Relaxed structures from a DFT study of N on O's site next to Si on In's site in In2O3 (Ia-3)

They can include metastable forms, forms that only their symmetry keeps from distorting, and reference structures, such as a clean host or a free molecule. Many lattices were held, and may come from another functional. Learned potentials proposed many of the starting structures, and made any amorphous part.

A supercell with the defect (31 In, 1 N, 47 O and 1 Si atoms, charge +3, net moment 1 μB), relaxed in HSE06:
80
Lattice="0 10.157 0 0 0 -10.157 -10.157 0 0" pbc="T T T"
In -5.12 0.019 -10.153
In -5.041 5.039 -10.155
In -0.082 0.044 -10.11
In -10.137 4.996 -10.059
In -2.638 7.33 -10.042
In -7.52 7.85 -10.05
O -6.537 1.319 -9.204
O -3.632 3.744 -9.181
O -8.72 6.373 -9.16
O -1.46 8.842 -9.168
O -8.831 9.145 -8.893
O -1.012 1.461 -8.823
O -9.147 3.595 -8.81
O -1.353 6.055 -8.75
O -4.138 6.484 -8.769
O -6.044 8.733 -8.777
O -3.767 0.98 -8.739
O -6.402 4.085 -8.738
In -5.077 2.54 -7.956
In -0.011 7.607 -7.97
In -2.239 0.032 -7.613
In -7.913 5.049 -7.607
In -2.882 5.069 -7.599
In -7.292 10.155 -7.638
In -0.008 2.539 -7.275
In -5.079 7.614 -7.23
O -8.829 0.944 -6.527
O -1.324 4.123 -6.488
O -6.397 6.053 -6.485
O -3.752 9.18 -6.495
O -6.055 1.415 -6.436
O -4.107 3.656 -6.409
O -9.167 6.517 -6.41
O -0.969 8.745 -6.423
O -1.44 1.354 -6.053
O -8.717 3.737 -6.056
O -3.61 6.406 -5.989
O -6.55 8.841 -6.005
In -5.054 0.024 -5.092
In -0.03 0.047 -5.116
In -7.582 2.213 -5.12
In -2.55 2.895 -5.083
In -10.117 5.061 -5.109
In -5.082 5.068 -5.066
In -7.591 7.268 -5.093
In -2.546 7.981 -5.103
O -3.614 1.331 -4.088
O -6.529 3.762 -4.087
O -1.21 6.593 -4.003
O -8.899 8.707 -3.951
O -9.174 1.411 -3.774
O -6.384 0.988 -3.678
O -0.957 3.722 -3.74
O -6.099 6.5 -3.716
O -4.058 8.734 -3.723
O -3.724 4.13 -3.646
O -8.964 6.262 -3.62
O -1.173 9.021 -3.641
Si -10.138 7.647 -3.394
In -5.058 2.557 -2.876
In -7.911 0.094 -2.602
In -7.3 5.097 -2.519
In -2.177 5.072 -2.548
In -2.877 10.127 -2.526
In -0.005 2.542 -2.222
In -5.079 7.604 -2.205
N -10.123 7.713 -1.613
O -1.349 0.967 -1.455
O -8.817 4.085 -1.432
O -3.602 6.091 -1.399
O -6.637 9.106 -1.418
O -4.118 1.406 -1.344
O -6.049 3.652 -1.343
O -0.782 6.72 -1.198
O -8.783 1.228 -1.01
O -1.4 3.795 -0.984
O -6.429 6.391 -0.961
O -3.754 8.818 -0.958
In -2.573 2.212 -0.015
In -7.6 2.857 -0.016

A supercell with the defect (31 In, 1 N, 47 O and 1 Si atoms, charge +3, net moment 1 μB), relaxed in PBEsol:
80
Lattice="0 10.157 0 0 0 -10.157 -10.157 0 0" pbc="T T T"
In -0.079 10.155 -10.15
In -10.142 4.993 -10.054
In -7.534 7.856 -10.062
In -2.648 7.327 -10.032
O -6.533 1.321 -9.209
O -3.632 3.737 -9.187
O -8.731 6.373 -9.16
O -1.459 8.829 -9.159
O -8.828 9.144 -8.882
O -0.994 1.44 -8.837
O -9.148 3.593 -8.807
O -1.362 6.045 -8.751
O -4.152 6.474 -8.768
O -6.04 8.731 -8.787
O -3.762 0.971 -8.748
O -6.406 4.087 -8.745
In -5.077 2.536 -7.967
In -0.012 7.603 -7.967
In -2.228 0.031 -7.618
In -7.917 5.047 -7.606
In -2.89 5.063 -7.599
In -7.291 10.151 -7.644
In -0.009 2.531 -7.279
In -5.081 7.616 -7.23
O -8.823 0.943 -6.524
O -1.326 4.125 -6.488
O -6.402 6.05 -6.487
O -3.744 9.181 -6.5
O -6.049 1.411 -6.444
O -4.115 3.654 -6.413
O -9.171 6.514 -6.403
O -0.962 8.742 -6.415
O -1.438 1.355 -6.055
O -8.722 3.735 -6.053
O -3.613 6.405 -5.991
O -6.543 8.841 -6.009
In -5.05 0.023 -5.098
In -0.025 0.05 -5.113
In -7.58 2.21 -5.123
In -2.55 2.899 -5.086
In -10.119 5.062 -5.102
In -5.085 5.068 -5.069
In -7.591 7.271 -5.092
In -2.542 7.978 -5.103
O -3.614 1.334 -4.095
O -6.53 3.762 -4.091
O -1.218 6.593 -3.981
O -8.882 8.719 -3.954
O -9.174 1.419 -3.774
O -6.381 0.987 -3.685
O -0.955 3.719 -3.74
O -6.097 6.501 -3.72
O -4.059 8.733 -3.729
O -3.722 4.137 -3.65
O -8.965 6.264 -3.6
O -1.169 9.031 -3.631
Si -10.129 7.659 -3.373
In -5.057 2.559 -2.882
In -7.91 0.095 -2.601
In -2.174 5.078 -2.551
In -7.304 5.102 -2.523
In -2.875 10.128 -2.535
In -0.003 2.542 -2.218
In -5.078 7.607 -2.206
N -10.115 7.776 -1.588
O -1.348 0.969 -1.462
O -4.118 1.404 -1.352
O -6.052 3.655 -1.35
O -8.823 4.095 -1.427
O -3.605 6.091 -1.399
O -6.621 9.109 -1.423
O -0.766 6.777 -1.162
O -8.777 1.233 -1.008
O -1.403 3.799 -0.983
O -6.434 6.394 -0.962
O -3.741 8.818 -0.962
In -5.121 0.017 -0.007
In -2.565 2.202 -0.016
In -7.603 2.856 -0.02
In -5.044 5.036 -0.005

A supercell with the defect (31 In, 1 N, 47 O and 1 Si atoms, charge +3, net moment 1 μB), relaxed in RPBE:
80
Lattice="0 10.157 0 0 0 -10.157 -10.157 0 0" pbc="T T T"
In -10.148 4.991 -10.055
In -7.554 7.856 -10.08
In -2.648 7.326 -10.033
O -6.547 1.312 -9.217
O -3.619 3.739 -9.194
O -8.725 6.364 -9.163
O -1.467 8.834 -9.161
O -8.835 9.145 -8.875
O -0.986 1.447 -8.849
O -9.15 3.58 -8.813
O -4.162 6.478 -8.774
O -6.042 8.715 -8.799
O -3.769 0.961 -8.744
O -6.401 4.09 -8.741
O -1.36 6.041 -8.741
In -5.077 2.532 -7.975
In -0.012 7.602 -7.964
In -2.226 0.033 -7.621
In -7.916 5.045 -7.608
In -2.894 5.061 -7.599
In -7.294 10.145 -7.649
In -0.011 2.53 -7.278
In -5.083 7.617 -7.232
O -8.831 0.934 -6.535
O -1.319 4.135 -6.497
O -6.4 6.049 -6.497
O -3.745 9.179 -6.513
O -6.045 1.418 -6.444
O -4.123 3.64 -6.408
O -9.175 6.527 -6.391
O -0.956 8.73 -6.403
O -1.45 1.35 -6.05
O -8.714 3.741 -6.047
O -3.597 6.393 -5.981
O -6.556 8.853 -6.003
In -5.043 0.026 -5.103
In -0.028 0.048 -5.107
In -7.579 2.205 -5.127
In -2.549 2.904 -5.086
In -10.115 5.069 -5.095
In -5.089 5.067 -5.07
In -7.593 7.277 -5.09
In -2.537 7.973 -5.099
O -3.597 1.328 -4.101
O -6.547 3.767 -4.096
O -1.217 6.601 -3.961
O -8.876 8.718 -3.954
O -9.179 1.431 -3.781
O -6.373 0.978 -3.676
O -0.95 3.712 -3.747
O -6.093 6.512 -3.728
O -4.063 8.72 -3.738
O -3.729 4.145 -3.639
O -8.971 6.266 -3.563
O -1.158 9.037 -3.596
Si -10.121 7.666 -3.35
In -5.057 2.558 -2.886
In -7.915 0.091 -2.607
In -2.169 5.087 -2.557
In -7.312 5.104 -2.527
In -2.872 10.121 -2.539
In -0.004 2.543 -2.219
In -5.079 7.606 -2.208
N -10.068 7.811 -1.564
O -1.34 0.966 -1.478
O -4.124 1.41 -1.351
O -6.052 3.643 -1.351
O -8.834 4.098 -1.438
O -3.608 6.092 -1.41
O -6.619 9.104 -1.438
O -0.743 6.806 -1.15
O -8.766 1.224 -1.004
O -1.42 3.807 -0.983
O -6.448 6.385 -0.963
O -3.729 8.822 -0.962
In -5.128 0.011 -0.015
In -2.564 2.197 -0.021
In -7.606 2.854 -0.025
In -5.042 5.032 -0.013
In -0.077 10.143 -0.008

A supercell with the defect (31 In, 1 N, 47 O and 1 Si atoms, charge +3, net moment 1 μB), relaxed in r2SCAN:
80
Lattice="0 10.157 0 0 0 -10.157 -10.157 0 0" pbc="T T T"
In -0.073 0.028 -10.124
In -10.144 4.998 -10.058
In -7.53 7.85 -10.057
In -2.637 7.33 -10.042
O -6.534 1.321 -9.21
O -3.633 3.74 -9.189
O -8.729 6.374 -9.162
O -1.452 8.838 -9.168
O -8.825 9.147 -8.885
O -1 1.454 -8.826
O -9.152 3.595 -8.808
O -4.147 6.483 -8.773
O -6.038 8.731 -8.784
O -3.764 0.969 -8.743
O -6.405 4.092 -8.742
O -1.36 6.049 -8.745
In -5.078 2.538 -7.965
In -0.011 7.606 -7.966
In -2.233 0.031 -7.615
In -7.917 5.048 -7.607
In -2.889 5.066 -7.602
In -7.29 10.154 -7.642
In -0.008 2.537 -7.273
In -5.079 7.616 -7.234
O -8.825 0.939 -6.524
O -1.327 4.129 -6.49
O -6.402 6.051 -6.49
O -3.747 9.183 -6.5
O -6.048 1.415 -6.44
O -4.116 3.653 -6.412
O -9.173 6.516 -6.403
O -0.962 8.741 -6.414
O -1.44 1.355 -6.047
O -8.72 3.736 -6.048
O -3.612 6.404 -5.99
O -6.547 8.843 -6.005
In -5.051 0.022 -5.094
In -0.028 0.048 -5.109
In -7.58 2.21 -5.121
In -2.551 2.898 -5.084
In -10.12 5.062 -5.103
In -5.085 5.069 -5.069
In -7.592 7.271 -5.093
In -2.544 7.976 -5.102
O -3.612 1.331 -4.095
O -6.53 3.762 -4.093
O -1.212 6.596 -3.992
O -8.895 8.709 -3.953
O -9.179 1.417 -3.771
O -6.382 0.981 -3.677
O -0.952 3.719 -3.739
O -6.099 6.504 -3.719
O -4.058 8.729 -3.726
O -3.722 4.139 -3.648
O -8.967 6.264 -3.602
O -1.17 9.023 -3.623
Si -10.135 7.652 -3.381
In -5.057 2.559 -2.88
In -7.913 0.091 -2.602
In -7.307 5.101 -2.523
In -2.173 5.081 -2.549
In -2.871 10.124 -2.53
In -0.006 2.543 -2.218
In -5.079 7.604 -2.206
N -10.106 7.738 -1.601
O -1.345 0.964 -1.455
O -8.823 4.094 -1.431
O -3.609 6.089 -1.403
O -6.628 9.105 -1.424
O -4.121 1.407 -1.349
O -6.049 3.652 -1.349
O -0.782 6.733 -1.186
O -8.773 1.232 -1.005
O -1.409 3.796 -0.979
O -6.437 6.389 -0.959
O -3.742 8.819 -0.957
In -5.121 0.016 -0.005
In -2.569 2.206 -0.015
In -7.602 2.859 -0.018
In -5.043 5.039 -0.005
